Relaxed structures: Pm-3m KZnF3(100) on P-3m1 La2O3(0001)

5 cells of KZnF3(100) on 6 of La2O3(0001), with [010] along [11-20]; the film is strained by +1.1% and −2.7% in the plane and +0.9% along its normal. The learned potential PET-MAD placed the film on the substrate, for up to three pairs of terminations. DFT then relaxed up to 6 Å on each side of the interface, with the rest of the substrate held and the rest of the film rigid, and the same atoms of each slab alone.

The interface (75 F, 25 K, 36 La, 54 O and 25 Zn atoms), relaxed in r2SCAN+rVV10:
215
Lattice="3.9241 0 0 0 20.3902 0 0 0 50.4" pbc="T T F"
O 3.923 2.262 6.729
O 1.961 5.66 6.729
O 3.923 9.059 6.729
O 1.961 12.457 6.729
O 3.923 15.856 6.729
O 1.961 19.254 6.729
La 1.959 1.127 7.357
La 3.921 4.525 7.357
La 1.959 7.924 7.357
La 3.921 11.322 7.357
La 1.959 14.72 7.357
La 3.921 18.119 7.357
O 0.003 0.007 8.892
O 1.965 3.405 8.892
O 0.003 6.803 8.892
O 1.965 10.202 8.892
O 0.003 13.6 8.892
O 1.965 16.998 8.892
La 3.921 2.263 10.386
La 1.959 5.662 10.386
La 3.921 9.06 10.386
La 1.959 12.459 10.386
La 3.921 15.857 10.386
La 1.959 19.255 10.386
O 1.964 1.134 11.059
O 0.002 4.532 11.059
O 1.964 7.93 11.059
O 0.002 11.329 11.059
O 1.964 14.727 11.059
O 0.002 18.126 11.059
O 0 2.266 12.825
O 1.962 5.664 12.825
O 0 9.062 12.825
O 1.962 12.461 12.825
O 0 15.859 12.825
O 1.962 19.257 12.825
La 1.962 1.133 13.483
La 0 4.531 13.483
La 1.962 7.929 13.483
La 0 11.328 13.483
La 1.962 14.726 13.483
La 0 18.125 13.483
O 0 0 14.974
O 1.962 3.398 14.974
O 0 6.797 14.974
O 1.962 10.195 14.974
O 0 13.593 14.974
O 1.962 16.992 14.974
La 0 2.266 16.464
La 1.962 5.664 16.464
La 0 9.062 16.464
La 1.962 12.461 16.464
La 0 15.859 16.464
La 1.962 19.257 16.464
O 1.962 1.133 17.122
O 0 4.531 17.122
O 1.962 7.929 17.122
O 0 11.328 17.122
O 1.962 14.726 17.122
O 0 18.125 17.122
O 0.041 9.103 18.809
O 0.024 2.215 18.875
O 3.854 15.929 18.886
O 1.941 19.2 18.935
O 1.94 12.499 19.108
O 2.007 5.585 19.203
La 1.992 1.109 19.598
La 2.008 8.001 19.562
La 3.905 11.252 19.642
La 1.896 14.794 19.604
La 3.906 18.14 19.575
La 0.042 4.389 19.656
O 2.076 9.873 21.013
O 2.021 2.917 21.128
O 0.119 7.286 21.203
O 3.697 14.179 21.229
O 0.001 20.333 21.193
O 1.719 17.063 21.328
O 0.144 11.537 22.111
O 0.092 4.7 22.153
La 2.039 5.909 22.372
La 0.152 9.214 22.611
La 2.104 12.548 22.626
La 0.053 2.476 22.733
La 3.834 15.94 22.735
La 1.665 19.349 22.672
O 2.021 1.138 23.521
O 2.121 7.905 23.52
O 3.581 18.249 23.48
O 1.824 14.758 23.594
F 2.13 10.623 24.109
F 2.251 4.073 24.22
F 3.772 12.955 24.807
Zn 2.193 8.898 25.213
Zn 2.386 14.27 25.307
Zn 2.276 1.397 25.383
F 0.268 2.147 25.373
F 0.238 9.275 25.416
Zn 3.167 18.006 25.391
F 0.389 5.517 25.459
F 3.433 15.934 25.46
Zn 2.357 5.451 25.623
F 1.216 17.905 25.676
F 2.891 19.957 25.831
F 2.345 7.277 26.266
K 0.353 11.533 27.013
F 2.282 13.777 27.156
F 2.325 1.665 27.385
F 2.309 9.75 27.429
F 2.399 5.044 27.55
K 0.428 3.432 27.624
K 0.799 15.967 27.621
F 2.887 17.79 27.576
K 0.812 19.768 27.584
K 0.396 7.703 27.703
F 0.531 13.759 29.332
Zn 2.425 9.696 29.441
F 2.483 11.737 29.432
Zn 2.493 13.708 29.438
F 0.525 1.445 29.46
Zn 2.488 1.486 29.49
Zn 2.444 5.534 29.511
F 0.482 5.566 29.492
F 2.419 7.592 29.507
F 0.464 9.664 29.544
F 2.593 15.723 29.512
Zn 2.643 17.809 29.531
F 2.586 19.863 29.521
F 2.475 3.477 29.65
F 0.681 17.804 29.613
F 2.502 1.484 31.518
K 0.54 3.523 31.518
F 2.502 5.562 31.518
K 0.54 7.601 31.518
F 2.502 9.64 31.518
K 0.54 11.679 31.518
F 2.502 13.718 31.518
K 0.54 15.757 31.518
F 2.502 17.796 31.518
K 0.54 19.835 31.518
F 0.54 1.484 33.554
Zn 2.502 1.484 33.554
F 2.502 3.523 33.554
F 0.54 5.562 33.554
Zn 2.502 5.562 33.554
F 2.502 7.601 33.554
F 0.54 9.64 33.554
Zn 2.502 9.64 33.554
F 2.502 11.679 33.554
F 0.54 13.718 33.554
Zn 2.502 13.718 33.554
F 2.502 15.757 33.554
F 0.54 17.796 33.554
Zn 2.502 17.796 33.554
F 2.502 19.835 33.554
F 2.502 1.484 35.59
K 0.54 3.523 35.59
F 2.502 5.562 35.59
K 0.54 7.601 35.59
F 2.502 9.64 35.59
K 0.54 11.679 35.59
F 2.502 13.718 35.59
K 0.54 15.757 35.59
F 2.502 17.796 35.59
K 0.54 19.835 35.59
F 0.54 1.484 37.625
Zn 2.502 1.484 37.625
F 2.502 3.523 37.625
F 0.54 5.562 37.625
Zn 2.502 5.562 37.625
F 2.502 7.601 37.625
F 0.54 9.64 37.625
Zn 2.502 9.64 37.625
F 2.502 11.679 37.625
F 0.54 13.718 37.625
Zn 2.502 13.718 37.625
F 2.502 15.757 37.625
F 0.54 17.796 37.625
Zn 2.502 17.796 37.625
F 2.502 19.835 37.625
K 0.538 3.519 39.622
K 0.538 7.597 39.622
K 0.538 11.675 39.622
K 0.538 15.753 39.622
K 0.538 19.831 39.622
F 2.501 1.483 39.653
F 2.501 5.561 39.653
F 2.501 9.639 39.653
F 2.501 13.717 39.653
F 2.501 17.795 39.653
F 0.538 1.48 41.654
Zn 2.498 1.483 41.697
F 2.499 3.521 41.658
F 0.538 5.558 41.654
Zn 2.498 5.561 41.697
F 2.499 7.599 41.658
F 0.538 9.636 41.654
Zn 2.498 9.639 41.697
F 2.499 11.677 41.658
F 0.538 13.714 41.654
Zn 2.498 13.717 41.697
F 2.499 15.755 41.658
F 0.538 17.793 41.654
Zn 2.498 17.795 41.697
F 2.499 19.834 41.658
K 0.538 3.52 43.548
K 0.538 7.598 43.548
K 0.538 11.676 43.548
K 0.538 15.755 43.548
K 0.538 19.832 43.548
F 2.497 1.482 43.704
F 2.497 5.56 43.704
F 2.497 9.638 43.704
F 2.497 13.716 43.704
F 2.497 17.794 43.704

The strained slab of Pm-3m KZnF3(100) alone (75 F, 25 K and 25 Zn atoms), relaxed in r2SCAN+rVV10:
125
Lattice="3.9241 0 0 0 20.3902 0 0 0 32" pbc="T T F"
F 0.562 1.478 6.808
F 0.563 5.556 6.808
F 0.563 9.634 6.808
F 0.563 13.712 6.808
F 0.562 17.79 6.807
F 2.524 3.517 6.93
F 2.525 7.595 6.93
F 2.525 11.673 6.931
F 2.525 15.751 6.93
F 2.524 19.829 6.93
Zn 2.525 1.478 6.957
Zn 2.525 5.556 6.957
Zn 2.525 9.634 6.958
Zn 2.525 13.712 6.957
Zn 2.525 17.791 6.957
F 2.525 1.478 8.946
K 0.563 3.518 8.887
F 2.525 5.556 8.946
K 0.565 7.595 8.889
F 2.525 9.634 8.946
K 0.564 11.673 8.888
F 2.525 13.712 8.945
K 0.563 15.751 8.887
F 2.525 17.79 8.946
K 0.563 19.83 8.889
F 0.564 1.478 10.96
Zn 2.526 1.478 10.976
F 2.526 3.517 10.965
F 0.564 5.556 10.96
Zn 2.526 5.556 10.976
F 2.526 7.595 10.964
F 0.564 9.634 10.96
Zn 2.526 9.634 10.976
F 2.526 11.673 10.965
F 0.564 13.712 10.96
Zn 2.526 13.712 10.976
F 2.526 15.751 10.964
F 0.564 17.79 10.96
Zn 2.526 17.79 10.976
F 2.526 19.829 10.964
F 2.528 1.478 12.996
K 0.566 3.517 12.996
F 2.528 5.556 12.996
K 0.566 7.595 12.996
F 2.528 9.634 12.996
K 0.566 11.673 12.996
F 2.528 13.712 12.996
K 0.566 15.751 12.996
F 2.528 17.79 12.996
K 0.566 19.829 12.996
F 0.566 1.478 15.031
Zn 2.528 1.478 15.031
F 2.528 3.517 15.031
F 0.566 5.556 15.031
Zn 2.528 5.556 15.031
F 2.528 7.595 15.031
F 0.566 9.634 15.031
Zn 2.528 9.634 15.031
F 2.528 11.673 15.031
F 0.566 13.712 15.031
Zn 2.528 13.712 15.031
F 2.528 15.751 15.031
F 0.566 17.79 15.031
Zn 2.528 17.79 15.031
F 2.528 19.829 15.031
F 2.528 1.478 17.067
K 0.566 3.517 17.067
F 2.528 5.556 17.067
K 0.566 7.595 17.067
F 2.528 9.634 17.067
K 0.566 11.673 17.067
F 2.528 13.712 17.067
K 0.566 15.751 17.067
F 2.528 17.79 17.067
K 0.566 19.829 17.067
F 0.566 1.478 19.102
Zn 2.528 1.478 19.102
F 2.528 3.517 19.102
F 0.566 5.556 19.102
Zn 2.528 5.556 19.102
F 2.528 7.595 19.102
F 0.566 9.634 19.102
Zn 2.528 9.634 19.102
F 2.528 11.673 19.102
F 0.566 13.712 19.102
Zn 2.528 13.712 19.102
F 2.528 15.751 19.102
F 0.566 17.79 19.102
Zn 2.528 17.79 19.102
F 2.528 19.829 19.102
F 2.527 1.476 21.131
K 0.564 3.513 21.099
F 2.527 5.554 21.131
K 0.564 7.59 21.099
F 2.527 9.632 21.131
K 0.564 11.669 21.099
F 2.527 13.71 21.131
K 0.564 15.747 21.099
F 2.527 17.788 21.131
K 0.564 19.825 21.099
F 0.563 1.474 23.131
F 2.525 3.515 23.136
F 0.563 5.552 23.131
F 2.525 7.593 23.136
F 0.563 9.63 23.131
F 2.525 11.671 23.136
F 0.563 13.708 23.131
F 2.525 15.749 23.136
F 0.563 17.786 23.131
F 2.525 19.827 23.136
Zn 2.524 1.476 23.174
Zn 2.524 5.554 23.174
Zn 2.524 9.632 23.174
Zn 2.524 13.71 23.174
Zn 2.524 17.788 23.174
K 0.563 3.514 25.026
K 0.563 7.592 25.026
K 0.563 11.67 25.026
K 0.563 15.748 25.026
K 0.563 19.826 25.026
F 2.523 1.476 25.181
F 2.523 5.553 25.181
F 2.523 9.632 25.181
F 2.523 13.71 25.181
F 2.523 17.788 25.181

The interface (75 F, 25 K, 36 La, 54 O and 25 Zn atoms), relaxed in r2SCAN+rVV10:
215
Lattice="3.9241 0 0 0 20.3902 0 0 0 50.4" pbc="T T F"
O 3.923 2.262 6.644
O 1.961 5.66 6.644
O 3.923 9.059 6.644
O 1.961 12.457 6.644
O 3.923 15.856 6.644
O 1.961 19.254 6.644
La 1.959 1.127 7.272
La 3.921 4.525 7.272
La 1.959 7.924 7.272
La 3.921 11.322 7.272
La 1.959 14.72 7.272
La 3.921 18.119 7.272
O 0.003 0.007 8.807
O 1.965 3.405 8.807
O 0.003 6.803 8.807
O 1.965 10.202 8.807
O 0.003 13.6 8.807
O 1.965 16.998 8.807
La 3.921 2.263 10.302
La 1.959 5.662 10.302
La 3.921 9.06 10.302
La 1.959 12.459 10.302
La 3.921 15.857 10.302
La 1.959 19.255 10.302
O 1.964 1.134 10.975
O 0.002 4.532 10.975
O 1.964 7.93 10.975
O 0.002 11.329 10.975
O 1.964 14.727 10.975
O 0.002 18.126 10.975
O 0 2.266 12.741
O 1.962 5.664 12.741
O 0 9.062 12.741
O 1.962 12.461 12.741
O 0 15.859 12.741
O 1.962 19.257 12.741
La 1.962 1.133 13.399
La 0 4.531 13.399
La 1.962 7.929 13.399
La 0 11.328 13.399
La 1.962 14.726 13.399
La 0 18.125 13.399
O 0 0 14.89
O 1.962 3.398 14.89
O 0 6.797 14.89
O 1.962 10.195 14.89
O 0 13.593 14.89
O 1.962 16.992 14.89
La 0 2.266 16.38
La 1.962 5.664 16.38
La 0 9.062 16.38
La 1.962 12.461 16.38
La 0 15.859 16.38
La 1.962 19.257 16.38
O 1.962 1.133 17.038
O 0 4.531 17.038
O 1.962 7.929 17.038
O 0 11.328 17.038
O 1.962 14.726 17.038
O 0 18.125 17.038
O 0.014 2.256 18.845
O 3.905 9.056 18.797
O 1.955 12.462 18.845
O 0.015 15.894 18.771
O 1.958 19.257 18.822
O 1.964 5.642 18.865
La 3.918 11.31 19.409
La 1.971 14.804 19.445
La 1.979 1.112 19.534
La 3.921 4.488 19.531
La 1.941 7.915 19.477
La 3.919 18.145 19.508
O 1.97 10.164 20.889
O 3.866 13.691 20.874
O 2.149 3.349 21.028
O 3.798 6.914 21.044
O 2.135 16.937 20.974
O 3.756 20.315 21.017
La 1.971 12.476 22.14
La 3.812 9.181 22.419
La 3.782 15.716 22.534
La 3.717 2.293 22.644
La 2.19 5.832 22.637
La 2.199 19.159 22.627
O 0.028 11.459 22.883
O 0.2 4.609 23.118
O 1.855 8.103 23.141
O 1.802 14.57 23.06
O 1.782 1.055 23.152
O 0.237 17.95 23.151
F 3.129 2.559 25.371
F 2.899 6.424 25.387
F 3.29 15.037 25.391
F 2.784 19.059 25.389
F 2.986 10.51 25.456
K 0.966 12.737 25.476
K 1.155 16.906 25.611
K 1.003 0.548 25.661
K 0.977 4.532 25.682
K 1.104 8.613 25.677
F 3.017 12.769 27.341
Zn 3.016 2.546 27.436
Zn 2.978 6.586 27.425
Zn 3.006 10.695 27.417
Zn 3.085 14.824 27.379
Zn 2.967 18.904 27.424
F 2.986 0.539 27.522
F 1.056 2.541 27.487
F 2.986 4.555 27.533
F 1.014 6.585 27.476
F 3.008 8.608 27.524
F 1.043 10.719 27.509
F 1.127 14.8 27.473
F 3.039 16.885 27.49
F 1.001 18.896 27.487
F 3.051 14.781 29.447
K 1.039 0.511 29.519
F 3.014 2.548 29.477
K 1.041 4.584 29.522
F 2.993 6.605 29.47
K 1.041 8.67 29.497
F 3.009 10.731 29.457
K 1.064 12.762 29.453
K 1.058 16.825 29.488
F 2.986 18.881 29.471
F 3.01 0.514 31.494
F 1.048 2.553 31.494
Zn 3.01 2.553 31.494
F 3.01 4.592 31.494
F 1.048 6.631 31.494
Zn 3.01 6.631 31.494
F 3.01 8.67 31.494
F 1.048 10.709 31.494
Zn 3.01 10.709 31.494
F 3.01 12.748 31.494
F 1.048 14.787 31.494
Zn 3.01 14.787 31.494
F 3.01 16.826 31.494
F 1.048 18.865 31.494
Zn 3.01 18.865 31.494
K 1.048 0.514 33.529
F 3.01 2.553 33.529
K 1.048 4.592 33.529
F 3.01 6.631 33.529
K 1.048 8.67 33.529
F 3.01 10.709 33.529
K 1.048 12.748 33.529
F 3.01 14.787 33.529
K 1.048 16.826 33.529
F 3.01 18.865 33.529
F 3.01 0.514 35.565
F 1.048 2.553 35.565
Zn 3.01 2.553 35.565
F 3.01 4.592 35.565
F 1.048 6.631 35.565
Zn 3.01 6.631 35.565
F 3.01 8.67 35.565
F 1.048 10.709 35.565
Zn 3.01 10.709 35.565
F 3.01 12.748 35.565
F 1.048 14.787 35.565
Zn 3.01 14.787 35.565
F 3.01 16.826 35.565
F 1.048 18.865 35.565
Zn 3.01 18.865 35.565
K 1.048 0.514 37.6
F 3.01 2.553 37.6
K 1.048 4.592 37.6
F 3.01 6.631 37.6
K 1.048 8.67 37.6
F 3.01 10.709 37.6
K 1.048 12.748 37.6
F 3.01 14.787 37.6
K 1.048 16.826 37.6
F 3.01 18.865 37.6
F 3.006 0.515 39.626
F 1.044 2.552 39.63
Zn 3.006 2.554 39.622
F 3.006 4.594 39.626
F 1.044 6.63 39.63
Zn 3.006 6.632 39.622
F 3.006 8.672 39.626
F 1.044 10.708 39.63
Zn 3.006 10.71 39.622
F 3.006 12.75 39.626
F 1.044 14.786 39.63
Zn 3.006 14.789 39.622
F 3.006 16.828 39.626
F 1.044 18.864 39.63
Zn 3.006 18.867 39.622
K 1.043 0.512 41.712
F 3.006 2.552 41.651
K 1.043 4.59 41.712
F 3.006 6.63 41.651
K 1.043 8.668 41.712
F 3.006 10.708 41.651
K 1.043 12.747 41.712
F 3.006 14.786 41.651
K 1.043 16.825 41.712
F 3.006 18.864 41.651
Zn 3.004 2.554 43.646
Zn 3.004 6.632 43.646
Zn 3.004 10.71 43.646
Zn 3.004 14.788 43.646
Zn 3.004 18.866 43.646
F 3.002 0.514 43.667
F 3.002 4.592 43.667
F 3.002 8.67 43.667
F 3.002 12.748 43.667
F 3.002 16.826 43.667
F 1.042 2.553 43.778
F 1.042 6.631 43.778
F 1.042 10.709 43.778
F 1.042 14.787 43.778
F 1.042 18.865 43.778

The strained slab of Pm-3m KZnF3(100) alone (75 F, 25 K and 25 Zn atoms), relaxed in r2SCAN+rVV10:
125
Lattice="3.9241 0 0 0 20.3902 0 0 0 32" pbc="T T F"
F 3.004 2.548 6.818
F 3.004 6.626 6.818
F 3.004 10.704 6.818
F 3.004 14.782 6.818
F 3.004 18.86 6.818
K 1.043 0.508 6.974
K 1.043 4.587 6.974
K 1.043 8.665 6.974
K 1.043 12.743 6.974
K 1.043 16.821 6.974
Zn 3.005 2.55 8.824
Zn 3.005 6.628 8.824
Zn 3.005 10.706 8.824
Zn 3.005 14.784 8.824
Zn 3.005 18.862 8.824
F 3.005 0.511 8.864
F 1.044 2.546 8.869
F 3.005 4.589 8.864
F 1.044 6.624 8.869
F 3.005 8.667 8.864
F 1.044 10.702 8.869
F 3.005 12.745 8.864
F 1.044 14.78 8.869
F 3.005 16.823 8.864
F 1.044 18.858 8.869
K 1.046 0.509 10.899
F 3.007 2.549 10.868
K 1.046 4.588 10.899
F 3.007 6.627 10.868
K 1.046 8.666 10.899
F 3.007 10.705 10.868
K 1.046 12.744 10.899
F 3.007 14.783 10.868
K 1.046 16.822 10.899
F 3.007 18.861 10.868
F 3.009 0.512 12.897
F 1.047 2.551 12.897
Zn 3.009 2.551 12.897
F 3.009 4.59 12.897
F 1.047 6.629 12.897
Zn 3.009 6.629 12.897
F 3.009 8.668 12.897
F 1.047 10.707 12.897
Zn 3.009 10.707 12.897
F 3.009 12.746 12.897
F 1.047 14.785 12.897
Zn 3.009 14.785 12.897
F 3.009 16.824 12.897
F 1.047 18.863 12.897
Zn 3.009 18.863 12.897
K 1.047 0.512 14.933
F 3.009 2.551 14.933
K 1.047 4.59 14.933
F 3.009 6.629 14.933
K 1.047 8.668 14.933
F 3.009 10.707 14.933
K 1.047 12.746 14.933
F 3.009 14.785 14.933
K 1.047 16.824 14.933
F 3.009 18.863 14.933
F 3.009 0.512 16.968
F 1.047 2.551 16.968
Zn 3.009 2.551 16.968
F 3.009 4.59 16.968
F 1.047 6.629 16.968
Zn 3.009 6.629 16.968
F 3.009 8.668 16.968
F 1.047 10.707 16.968
Zn 3.009 10.707 16.968
F 3.009 12.746 16.968
F 1.047 14.785 16.968
Zn 3.009 14.785 16.968
F 3.009 16.824 16.968
F 1.047 18.863 16.968
Zn 3.009 18.863 16.968
K 1.047 0.512 19.004
F 3.009 2.551 19.004
K 1.047 4.59 19.004
F 3.009 6.629 19.004
K 1.047 8.668 19.004
F 3.009 10.707 19.004
K 1.047 12.746 19.004
F 3.009 14.785 19.004
K 1.047 16.824 19.004
F 3.009 18.863 19.004
F 3.005 0.513 21.03
F 1.043 2.55 21.034
Zn 3.005 2.552 21.026
F 3.005 4.591 21.03
F 1.043 6.628 21.034
Zn 3.005 6.63 21.026
F 3.005 8.669 21.03
F 1.043 10.706 21.034
Zn 3.005 10.708 21.026
F 3.005 12.748 21.03
F 1.043 14.784 21.034
Zn 3.005 14.786 21.026
F 3.005 16.826 21.03
F 1.043 18.862 21.034
Zn 3.005 18.864 21.026
K 1.042 0.51 23.116
F 3.005 2.55 23.055
K 1.042 4.588 23.116
F 3.005 6.628 23.055
K 1.042 8.666 23.116
F 3.005 10.706 23.055
K 1.042 12.744 23.116
F 3.005 14.784 23.055
K 1.042 16.822 23.116
F 3.005 18.862 23.055
Zn 3.002 2.552 25.049
Zn 3.002 6.63 25.049
Zn 3.002 10.708 25.049
Zn 3.002 14.786 25.049
Zn 3.002 18.864 25.049
F 3 0.511 25.07
F 3 4.59 25.07
F 3 8.668 25.07
F 3 12.746 25.07
F 3 16.824 25.07
F 1.041 2.551 25.182
F 1.041 6.629 25.182
F 1.041 10.707 25.182
F 1.041 14.785 25.182
F 1.041 18.863 25.182
